Relaxed structures from a DFT study of interstitial Ti in HfZrO4 (P21)

They can include metastable forms and reference structures, such as a clean host or a free molecule. Learned potentials proposed many of the starting structures, and made any amorphous part.

A periodic cell (Hf32O128TiZr32, charge +1, atomic moments summing to 0.9 μB), relaxed in r2SCAN:
193
Lattice="10.1016 -10.1551 -0.0009 -10.1016 -10.1551 0.0009 -10.097 0 -10.5312" pbc="T T T"
Hf -13.991 -15.236 -10.382
Hf -8.914 -15.226 -10.362
Hf -13.95 -10.188 -10.415
Hf -19.027 -10.132 -10.369
Hf -8.929 -10.145 -10.371
Hf -3.885 -10.144 -10.375
Hf -13.976 -5.069 -10.361
Hf -8.931 -5.078 -10.366
O -2.871 -6.885 -9.859
O -12.936 -6.845 -9.864
O -7.831 -17.051 -9.763
O -12.93 -11.969 -9.839
O -7.899 -11.938 -9.837
O -2.84 -11.937 -9.837
O -7.91 -6.872 -9.842
O -7.84 -1.717 -9.783
O -15.288 -8.882 -9.503
O -5.253 -8.878 -9.357
O -10.288 -13.949 -9.338
O -5.244 -13.948 -9.321
O -10.305 -8.873 -9.345
O -0.222 -8.879 -9.342
O -10.298 -3.789 -9.34
O -5.251 -3.813 -9.339
O -10.328 -16.462 -9.183
O -5.273 -16.513 -9.098
O -15.278 -11.459 -9.143
O -10.283 -11.414 -9.136
O -5.232 -11.415 -9.139
O -0.168 -11.405 -9.144
O -10.289 -6.333 -9.135
O -5.243 -6.341 -9.144
O -12.97 -9.473 -8.656
O -7.887 -19.51 -8.608
O -13.006 -14.535 -8.623
O -7.935 -14.483 -8.63
O -2.895 -14.508 -8.619
O -2.908 -9.453 -8.619
O -7.959 -9.441 -8.618
O -7.955 -4.363 -8.617
Ti -6.485 -17.98 -8.287
Zr -9.096 -17.736 -8.062
Zr -13.937 -12.719 -8.066
Zr -8.916 -12.669 -8.072
Zr -3.856 -12.658 -8.079
Zr -13.867 -7.654 -8.116
Zr -8.926 -7.601 -8.074
Zr -3.881 -7.603 -8.08
Zr -8.958 -2.541 -8.075
Zr -6.241 -10.133 -7.754
Zr -11.303 -15.207 -7.734
Zr -6.232 -15.079 -7.678
Zr -16.356 -10.379 -7.729
Zr -1.209 -10.155 -7.741
Zr -11.273 -10.148 -7.748
Zr -11.289 -5.053 -7.734
Zr -6.24 -5.067 -7.745
O -12.261 -11.972 -7.182
O -7.2 -11.976 -7.196
O -2.146 -11.99 -7.196
O -7.214 -6.907 -7.212
O -2.167 -6.909 -7.216
O -12.261 -6.849 -7.169
O -7.25 -1.942 -7.128
O -7.411 -16.824 -7.021
O -15.177 -8.807 -6.877
O -9.926 -13.952 -6.682
O -9.952 -8.876 -6.675
O -4.884 -8.871 -6.698
O 0.15 -8.892 -6.665
O -9.919 -3.804 -6.666
O -4.875 -3.804 -6.669
O -4.843 -13.915 -6.646
O -4.939 -16.479 -6.456
O -9.909 -11.413 -6.468
O -4.851 -11.396 -6.485
O 0.195 -11.422 -6.472
O -9.908 -6.338 -6.476
O -4.859 -6.335 -6.485
O -9.987 -16.474 -6.449
O -14.971 -11.431 -6.434
O -2.206 -14.485 -5.963
O -7.269 -14.389 -5.954
O -12.388 -9.355 -6.026
O -7.269 -9.405 -5.989
O -2.218 -9.409 -5.988
O 2.802 -9.396 -5.967
O -2.222 -4.311 -5.986
O -7.236 -4.38 -5.946
Hf -6.237 -7.605 -5.459
Hf -6.247 -17.775 -5.37
Hf -11.26 -12.696 -5.44
Hf -1.175 -12.692 -5.431
Hf -6.215 -12.644 -5.423
Hf -11.286 -7.595 -5.446
Hf -1.197 -7.618 -5.435
Hf -6.237 -2.573 -5.391
Hf -8.923 -15.235 -5.112
Hf -3.885 -15.238 -5.104
Hf -13.948 -10.2 -5.074
Hf -8.933 -10.137 -5.108
Hf -3.881 -10.145 -5.119
Hf 1.161 -10.149 -5.097
Hf -8.933 -5.08 -5.102
Hf -3.891 -5.073 -5.115
O -2.87 -17.032 -4.577
O -2.851 -11.951 -4.575
O -7.887 -11.908 -4.551
O -7.928 -6.886 -4.59
O -2.864 -6.862 -4.598
O -2.835 -1.789 -4.556
O 2.205 -11.94 -4.548
O 2.187 -6.857 -4.526
O -5.254 -13.962 -4.072
O -0.2 -13.956 -4.062
O -10.324 -8.881 -4.082
O -5.255 -8.886 -4.12
O -0.2 -8.875 -4.07
O 4.887 -8.901 -4.122
O -5.238 -3.81 -4.054
O -0.19 -3.807 -4.085
O -5.246 -16.513 -3.851
O -0.205 -16.494 -3.878
O -10.285 -11.421 -3.869
O -5.221 -11.427 -3.877
O -0.189 -11.422 -3.866
O -5.25 -6.341 -3.887
O -0.192 -6.338 -3.868
O 4.879 -11.439 -3.842
O -2.886 -19.614 -3.352
O -7.953 -14.521 -3.353
O -2.9 -14.531 -3.351
O 2.16 -14.505 -3.361
O -7.962 -9.425 -3.368
O -2.883 -9.437 -3.379
O 2.164 -9.428 -3.351
O -2.894 -4.369 -3.357
Zr -3.866 -17.768 -2.805
Zr -8.922 -12.689 -2.808
Zr -3.86 -12.696 -2.809
Zr 1.176 -12.679 -2.8
Zr -8.954 -7.602 -2.829
Zr -3.855 -7.603 -2.85
Zr 1.167 -7.599 -2.792
Zr -3.861 -2.537 -2.777
Zr -6.244 -15.22 -2.472
Zr -1.187 -15.213 -2.471
Zr -6.261 -10.177 -2.534
Zr 3.854 -10.159 -2.475
Zr -11.281 -10.145 -2.468
Zr -1.187 -10.142 -2.485
Zr -1.188 -5.068 -2.481
Zr -6.232 -5.038 -2.492
O -7.249 -6.856 -1.983
O -2.151 -6.911 -1.953
O -2.156 -17.061 -1.943
O -7.218 -12 -1.924
O -2.164 -11.982 -1.929
O 2.891 -11.987 -1.922
O 2.879 -6.896 -1.919
O -2.146 -1.829 -1.928
O -4.894 -8.9 -1.533
O -4.875 -13.963 -1.41
O 0.189 -13.965 -1.402
O -9.931 -8.878 -1.412
O 0.175 -8.883 -1.409
O 5.216 -8.885 -1.434
O -4.872 -3.799 -1.394
O 0.168 -3.799 -1.411
O -4.825 -6.332 -1.252
O -4.861 -16.503 -1.213
O 0.208 -16.501 -1.208
O -9.891 -11.411 -1.195
O -4.87 -11.427 -1.221
O 0.193 -11.418 -1.209
O 5.247 -11.421 -1.198
O 0.191 -6.335 -1.208
O -7.282 -9.403 -0.774
O -2.204 -14.495 -0.71
O 2.853 -14.491 -0.71
O -2.213 -9.395 -0.735
O 2.843 -9.412 -0.711
O 7.885 -9.406 -0.72
O -2.224 -4.321 -0.711
O 2.835 -4.322 -0.706
Hf -6.213 -7.636 -0.395
Hf -1.199 -17.762 -0.198
Hf -6.224 -12.699 -0.182
Hf -1.163 -12.697 -0.182
Hf 3.871 -12.683 -0.172
Hf -1.167 -7.606 -0.194
Hf 3.865 -7.611 -0.181
Hf -1.176 -2.527 -0.178

A periodic cell (Hf32O128TiZr32, charge +3, atomic moments summing to 0.9 μB), relaxed in r2SCAN:
193
Lattice="10.1016 -10.1551 -0.0009 -10.1016 -10.1551 0.0009 -10.097 0 -10.5312" pbc="T T T"
Hf -9.168 -15.16 -10.4
Hf -19.098 -10.202 -10.355
Hf -13.934 -10.153 -10.365
Hf -8.893 -10.163 -10.361
Hf -3.851 -10.124 -10.36
Hf -8.913 -5.08 -10.36
Hf -13.974 -15.218 -10.347
Hf -13.714 -5.218 -10.336
O -7.733 -16.86 -9.859
Ti -6.432 -15.421 -9.924
O -12.939 -11.918 -9.827
O -7.867 -11.941 -9.823
O -2.819 -11.918 -9.82
O -7.899 -6.875 -9.825
O -2.823 -6.863 -9.811
O -7.887 -1.777 -9.817
O -12.882 -6.926 -9.741
O -5.22 -13.964 -9.498
O -15.271 -8.843 -9.36
O -10.33 -13.926 -9.297
O -10.282 -8.895 -9.349
O -5.233 -8.879 -9.335
O -0.172 -8.872 -9.311
O -10.286 -3.801 -9.336
O -5.241 -3.784 -9.325
O -5.215 -11.428 -9.164
O -10.224 -16.485 -9.124
O -15.322 -11.396 -9.143
O -10.247 -11.425 -9.124
O -0.158 -11.416 -9.126
O -10.275 -6.35 -9.114
O -5.214 -6.336 -9.1
O -7.79 -19.399 -8.807
O -5.064 -16.371 -8.797
O -7.842 -14.569 -8.665
O -12.989 -14.511 -8.599
O -2.856 -14.498 -8.63
O -12.96 -9.456 -8.62
O -7.93 -9.444 -8.619
O -2.869 -9.424 -8.621
O -7.941 -4.375 -8.604
Zr -13.975 -12.68 -8.054
Zr -8.881 -12.68 -8.053
Zr -3.837 -12.688 -8.09
Zr -8.898 -7.612 -8.061
Zr -3.862 -7.602 -8.055
Zr -8.896 -2.556 -8.059
Zr -8.927 -17.758 -8.03
Zr -13.928 -7.652 -7.953
Zr -6.221 -10.145 -7.756
Zr -11.312 -15.221 -7.699
Zr -16.325 -10.152 -7.743
Zr -11.263 -10.162 -7.742
Zr -1.185 -10.151 -7.737
Zr -11.244 -5.065 -7.709
Zr -6.229 -5.071 -7.724
Zr -6.231 -15.291 -7.345
O -12.248 -11.982 -7.189
O -7.183 -11.99 -7.183
O -2.17 -11.98 -7.19
O -7.197 -6.912 -7.186
O -2.15 -6.9 -7.175
O -7.213 -1.792 -7.194
O -7.245 -17.077 -7.085
O -12.27 -6.852 -7.134
O -9.902 -13.977 -6.681
O -14.999 -8.911 -6.668
O -9.923 -8.888 -6.678
O -4.851 -8.898 -6.701
O 0.221 -8.889 -6.701
O -9.909 -3.807 -6.663
O -4.856 -3.814 -6.682
O -4.82 -13.965 -6.617
O -14.946 -11.429 -6.479
O -9.877 -11.437 -6.478
O -4.834 -11.428 -6.503
O 0.189 -11.424 -6.467
O -9.888 -6.345 -6.459
O -9.904 -16.508 -6.445
O -4.862 -6.358 -6.412
O -4.888 -16.56 -6.249
O -2.186 -14.488 -5.954
O -12.327 -9.369 -5.996
O -7.248 -9.405 -6.001
O -2.17 -9.409 -5.99
O 2.829 -9.44 -6.013
O -7.266 -4.305 -5.983
O -2.191 -4.334 -5.961
O -7.319 -14.391 -5.86
Hf -11.263 -12.687 -5.447
Hf -6.192 -12.653 -5.408
Hf -1.165 -12.704 -5.434
Hf -11.264 -7.609 -5.427
Hf -6.229 -7.649 -5.443
Hf -1.147 -7.629 -5.438
Hf -6.209 -2.542 -5.442
Hf -6.258 -17.848 -5.329
Hf -3.841 -10.182 -5.164
Hf -13.947 -10.179 -5.096
Hf -8.925 -10.154 -5.117
Hf 1.183 -10.18 -5.101
Hf -8.918 -5.069 -5.1
Hf -3.859 -5.09 -5.088
Hf -8.973 -15.235 -5.049
Hf -3.833 -15.236 -5.027
O -2.823 -11.957 -4.563
O 2.213 -11.953 -4.56
O -2.8 -6.888 -4.552
O -7.842 -6.817 -4.554
O -2.827 -1.788 -4.578
O -2.801 -17.001 -4.506
O -7.844 -11.89 -4.537
O 2.195 -6.847 -4.533
O -0.189 -13.959 -4.061
O -10.292 -8.889 -4.081
O -5.204 -8.929 -4.132
O -0.172 -8.896 -4.079
O 4.895 -8.915 -4.057
O -5.252 -3.855 -4.123
O -0.204 -3.8 -4.064
O -5.248 -13.966 -4.041
O -0.16 -16.496 -3.865
O -10.258 -11.426 -3.882
O -5.182 -11.444 -3.906
O -0.158 -11.431 -3.857
O 4.871 -11.449 -3.872
O -5.228 -16.522 -3.759
O -0.206 -6.356 -3.831
O -5.14 -6.391 -3.741
O -2.871 -19.604 -3.35
O -2.84 -9.458 -3.4
O -7.921 -9.413 -3.404
O 2.215 -9.389 -3.395
O -2.876 -4.347 -3.359
O -7.972 -14.55 -3.306
O -2.89 -14.507 -3.308
O 2.16 -14.509 -3.332
Zr -3.767 -7.721 -2.856
Zr -3.853 -17.761 -2.767
Zr -8.9 -12.703 -2.8
Zr -3.861 -12.682 -2.779
Zr 1.198 -12.682 -2.805
Zr -8.932 -7.623 -2.828
Zr 1.204 -7.6 -2.789
Zr -3.859 -2.547 -2.811
Zr -6.243 -10.219 -2.6
Zr -1.199 -15.235 -2.484
Zr -11.281 -10.163 -2.495
Zr -1.137 -10.171 -2.479
Zr 3.895 -10.121 -2.489
Zr -6.25 -5.118 -2.535
Zr -1.176 -5.04 -2.472
Zr -6.231 -15.21 -2.437
O -7.153 -12.066 -1.973
O -2.153 -17.055 -1.898
O -2.156 -11.962 -1.912
O 2.88 -11.915 -1.928
O -7.241 -7.002 -1.939
O 2.88 -6.893 -1.889
O -2.148 -1.822 -1.931
O -2.367 -6.721 -1.765
O -4.942 -8.835 -1.476
O -4.991 -3.766 -1.531
O -4.85 -13.942 -1.38
O 0.144 -13.947 -1.407
O -9.902 -8.893 -1.4
O 0.182 -8.886 -1.416
O 5.241 -8.865 -1.395
O 0.191 -3.808 -1.402
O -4.851 -16.487 -1.157
O 0.175 -16.505 -1.188
O -9.889 -11.436 -1.217
O -4.84 -11.383 -1.227
O 0.196 -11.419 -1.196
O 5.295 -11.374 -1.232
O 0.151 -6.35 -1.201
O -7.311 -9.637 -0.831
O -2.242 -9.339 -0.777
O -5.247 -6.179 -0.76
O -2.185 -14.487 -0.683
O 2.716 -14.406 -0.724
O 2.866 -9.413 -0.714
O 7.919 -9.41 -0.71
O 2.859 -4.327 -0.67
O -2.187 -4.245 -0.729
Hf -1.199 -17.796 -0.171
Hf -6.211 -12.675 -0.172
Hf -1.199 -12.662 -0.171
Hf 3.921 -12.547 -0.248
Hf -6.394 -8.009 -0.235
Hf -1.125 -7.64 -0.159
Hf 3.883 -7.603 -0.158
Hf -1.157 -2.515 -0.176

A periodic cell (Hf32O128TiZr32, charge +4), relaxed in r2SCAN:
193
Lattice="10.1016 -10.1551 -0.0009 -10.1016 -10.1551 0.0009 -10.097 0 -10.5312" pbc="T T T"
Hf -8.932 -5.118 -10.465
Hf -13.976 -15.245 -10.398
Hf -8.957 -15.202 -10.388
Hf -18.997 -10.204 -10.422
Hf -13.946 -10.171 -10.38
Hf -3.863 -10.109 -10.366
Hf -14.017 -5.107 -10.361
Hf -8.911 -10.142 -10.328
O -7.875 -16.964 -9.85
O -7.95 -6.939 -9.883
O -12.929 -11.941 -9.789
O -7.849 -11.921 -9.769
O -12.947 -6.864 -9.815
O -2.852 -6.865 -9.849
O -7.843 -1.874 -9.82
O -2.568 -11.733 -9.649
O -10.177 -19.006 -9.471
O -15.308 -8.882 -9.352
O -10.211 -3.711 -9.368
O -5.246 -13.969 -9.331
O -10.292 -13.937 -9.313
O -10.308 -8.857 -9.311
O -5.252 -8.883 -9.326
O -5.256 -3.817 -9.333
O -10.33 -16.443 -9.174
O -5.247 -6.354 -9.155
O -10.3 -6.288 -9.164
O -5.224 -16.51 -9.119
O -15.276 -11.449 -9.118
O -10.261 -11.404 -9.067
O -5.132 -11.431 -9.119
O -2.847 -14.451 -8.683
O -2.905 -9.316 -8.664
O -7.877 -4.576 -8.727
O -7.803 -19.522 -8.608
O -13.007 -14.538 -8.616
O -7.955 -14.544 -8.628
O 0.3 -11.195 -8.621
O -13.026 -9.459 -8.574
O -7.944 -9.426 -8.574
Zr -8.949 -17.59 -8.164
Zr -13.904 -12.73 -8.058
Zr -13.933 -7.586 -8.057
Zr -8.923 -7.584 -8.075
Zr -3.881 -7.566 -8.076
Zr -8.708 -2.912 -8.061
Zr -8.909 -12.675 -8.042
Zr -3.885 -12.717 -8.029
Zr -1.446 -10.265 -7.784
Zr -16.049 -10.127 -7.808
Zr -11.297 -15.198 -7.718
Zr -6.257 -15.238 -7.731
Zr -6.234 -10.151 -7.739
Zr -11.272 -10.134 -7.717
Zr -11.312 -5.055 -7.735
Zr -6.147 -5.123 -7.734
O -7.226 -17.079 -7.173
O -12.256 -11.977 -7.164
O -7.184 -11.987 -7.177
Ti 1.381 -10.274 -7.25
O -12.261 -6.861 -7.182
O -7.206 -6.885 -7.181
O -2.171 -6.878 -7.175
O -7.362 -1.569 -7.186
O -2.146 -12.028 -7.103
O 0.126 -8.885 -6.925
O -9.919 -13.962 -6.663
O -4.869 -13.976 -6.685
O -9.916 -8.858 -6.662
O -4.857 -8.884 -6.68
O -9.992 -3.752 -6.684
O -4.894 -3.796 -6.65
O -15.003 -8.857 -6.627
O -9.905 -16.515 -6.501
O -4.87 -16.5 -6.461
O -14.982 -11.411 -6.467
O -9.906 -6.308 -6.492
O -4.863 -6.337 -6.471
O -9.906 -11.412 -6.428
O -4.824 -11.435 -6.448
O -7.414 -4.095 -6.185
O 0.187 -11.281 -6.119
O -7.254 -14.493 -5.979
O -2.221 -14.475 -5.97
O 2.595 -9.5 -5.963
O -12.321 -9.38 -5.969
O -7.238 -9.424 -5.966
O -2.202 -9.42 -6.008
O -2.223 -4.305 -5.983
Hf -1.188 -7.639 -5.465
Hf -6.232 -17.726 -5.402
Hf -11.263 -12.685 -5.419
Hf -6.23 -12.695 -5.43
Hf -11.257 -7.608 -5.433
Hf -6.232 -7.649 -5.439
Hf -6.189 -2.531 -5.406
Hf -1.18 -12.727 -5.33
Hf -8.933 -15.23 -5.114
Hf -3.883 -15.233 -5.104
Hf -8.914 -10.156 -5.081
Hf -3.892 -10.153 -5.077
Hf -13.943 -10.15 -5.058
Hf -8.933 -5.084 -5.109
Hf -3.865 -5.087 -5.103
O -2.846 -17.014 -4.563
O -7.893 -11.959 -4.554
O -2.817 -6.871 -4.578
O 2.19 -6.87 -4.553
O -7.88 -6.842 -4.588
O -2.799 -11.902 -4.502
Hf 1.22 -10.299 -4.525
O -2.838 -1.782 -4.55
O 2.287 -12.022 -4.394
O -5.241 -13.963 -4.075
O -0.157 -13.996 -4.058
O -10.303 -8.897 -4.081
O -5.236 -8.886 -4.067
O 4.837 -8.894 -4.076
O -5.281 -3.816 -4.097
O -0.211 -3.826 -4.088
O -0.201 -8.912 -4.033
O -5.254 -16.511 -3.889
O -0.178 -16.512 -3.892
O -5.221 -11.424 -3.854
O -5.206 -6.351 -3.869
O -0.194 -6.363 -3.906
O -10.257 -11.441 -3.801
O 4.891 -11.43 -3.844
O -0.108 -11.52 -3.582
O 2.195 -14.59 -3.394
O -7.95 -14.524 -3.375
O -2.879 -14.493 -3.366
O -7.912 -9.414 -3.361
O -2.924 -4.374 -3.363
O -2.9 -19.594 -3.339
O -2.879 -9.435 -3.345
O 2.28 -9.326 -3.197
Zr -3.866 -17.751 -2.816
Zr -8.904 -12.726 -2.793
Zr -3.871 -12.687 -2.783
Zr -8.924 -7.615 -2.812
Zr -3.862 -7.625 -2.803
Zr 1.162 -7.554 -2.767
Zr -3.881 -2.555 -2.8
Zr 1.288 -12.85 -2.61
Zr -1.218 -15.26 -2.482
Zr -6.236 -15.229 -2.487
Zr -11.294 -10.161 -2.463
Zr -6.231 -10.146 -2.475
Zr -6.214 -5.113 -2.476
Zr -1.213 -5.111 -2.544
Zr -1.234 -10.16 -2.377
Zr 3.969 -10.149 -2.391
O -2.163 -17.064 -1.943
O -7.256 -11.931 -1.906
O 2.924 -11.92 -1.861
O -7.204 -6.908 -1.92
O -2.166 -6.926 -1.923
O 2.864 -6.863 -1.903
O -2.203 -1.848 -1.912
O -2.206 -11.946 -1.846
O -9.899 -8.94 -1.476
O 0.132 -3.857 -1.462
O -4.881 -13.971 -1.423
O 0.114 -14.015 -1.383
O -4.862 -8.889 -1.407
O 0.193 -8.897 -1.385
O 5.273 -8.874 -1.382
O -4.9 -3.823 -1.403
O -4.866 -16.502 -1.229
O 0.208 -16.53 -1.218
O -4.868 -11.426 -1.193
O 5.304 -11.437 -1.158
O -4.865 -6.356 -1.198
O 0.168 -6.359 -1.245
O 0.209 -11.462 -1.073
O 0.11 -1.319 -1.05
O 2.739 -14.364 -0.8
O -2.259 -4.364 -0.752
O 2.817 -4.307 -0.766
O -2.229 -14.486 -0.714
O -7.245 -9.4 -0.682
O -2.196 -9.394 -0.659
O 2.896 -9.434 -0.656
O 7.901 -9.392 -0.725
Hf -1.177 -17.784 -0.195
Hf -6.215 -12.718 -0.202
Hf -6.224 -7.62 -0.186
Hf -1.169 -7.603 -0.155
Hf 3.857 -7.625 -0.17
Hf -1.275 -2.664 -0.242
Hf -1.181 -12.694 -0.131
Hf 3.881 -12.678 -0.144

A periodic cell (Hf16O64TiZr16, charge +4), relaxed in r2SCAN:
97
Lattice="-0.0046 0 10.5321 10.0993 0 5.2652 -0.0023 10.1551 5.266" pbc="T T T"
O 2.241 0.766 1.848
Zr 1.227 2.543 2.446
O 2.912 3.246 3.364
O 0.239 1.244 3.848
O 0.171 6.335 3.898
O 0.24 3.813 4.043
O 2.879 0.722 4.499
O 7.775 0.925 4.597
Ti 6.432 2.313 4.625
O 2.829 5.79 4.571
Hf 3.644 2.475 5.113
Hf 1.152 5.099 5.464
O 5.337 1.435 5.93
O 7.35 3.316 5.945
O 2.142 3.353 5.989
O 2.207 8.375 6.038
O 9.959 1.242 6.461
O 4.828 6.366 6.557
O 4.918 3.792 6.755
O 2.365 0.915 7.011
O 7.276 0.587 7.168
O 2.164 5.809 7.186
O 7.217 5.818 7.222
Zr 1.168 2.559 7.715
Zr 6.265 2.47 7.777
Zr 1.18 7.584 7.794
Zr 6.229 7.635 7.823
Zr 3.86 10.118 7.983
Zr 3.874 5.072 8.075
Zr 8.91 5.054 8.072
O 8.007 3.219 8.53
O 2.835 3.316 8.601
O 2.845 8.364 8.664
O 5.065 1.21 8.797
O 7.739 8.614 8.945
O 0.137 1.262 9.114
O 0.128 6.318 9.141
O 5.216 6.362 9.183
O 0.176 3.82 9.29
O 5.263 3.77 9.343
O 0.186 8.847 9.381
O 5.171 8.917 9.377
O 2.749 0.722 9.736
O 7.864 0.838 9.765
O 2.818 5.885 9.83
O 7.87 5.884 9.782
Hf 3.806 2.49 10.233
Hf 9.031 2.529 10.295
Hf 9.007 7.547 10.386
Hf 3.834 7.627 10.392
Hf 1.2 5.079 10.692
Hf 6.18 5.152 10.667
Hf 6.486 9.692 10.737
Hf 1.196 10.133 10.679
O 7.369 3.415 11.062
O 2.18 3.263 11.195
O 4.993 1.189 11.359
O 7.348 8.08 11.446
O 2.274 8.462 11.374
O 9.978 1.24 11.707
O 9.863 6.306 11.786
O 4.811 6.375 11.791
O 4.811 3.791 11.854
O 9.877 3.773 11.94
O 9.913 8.85 11.966
O 4.975 8.918 11.984
O 7.308 0.661 12.305
Zr 6.27 2.459 12.399
O 7.118 5.67 12.508
O 2.164 5.763 12.456
Zr 1.154 7.569 13.021
Zr 6.21 7.526 13.141
Zr 3.849 5.058 13.334
Zr 8.856 5.054 13.316
Zr 3.729 9.987 13.319
Zr 8.937 10.133 13.364
O 7.753 3.111 13.89
O 5.219 1.409 13.969
O 2.823 8.261 13.963
O 7.817 8.429 14.072
O 5.196 6.273 14.483
O 5.16 8.791 14.648
O 0.172 8.87 14.588
O 5.243 3.767 14.767
O 7.849 5.816 15.09
Hf 9.176 2.558 15.678
Hf 3.815 7.557 15.703
Hf 8.942 7.556 15.654
Hf 6.353 9.937 15.851
Hf 1.184 10.093 15.987
Hf 6.173 5.19 16.067
O 7.312 8.281 16.651
O 9.92 6.322 17.022
O 9.947 3.8 17.183
O 4.918 8.857 17.246
O 9.919 8.868 17.239
Zr 8.94 10.152 18.564
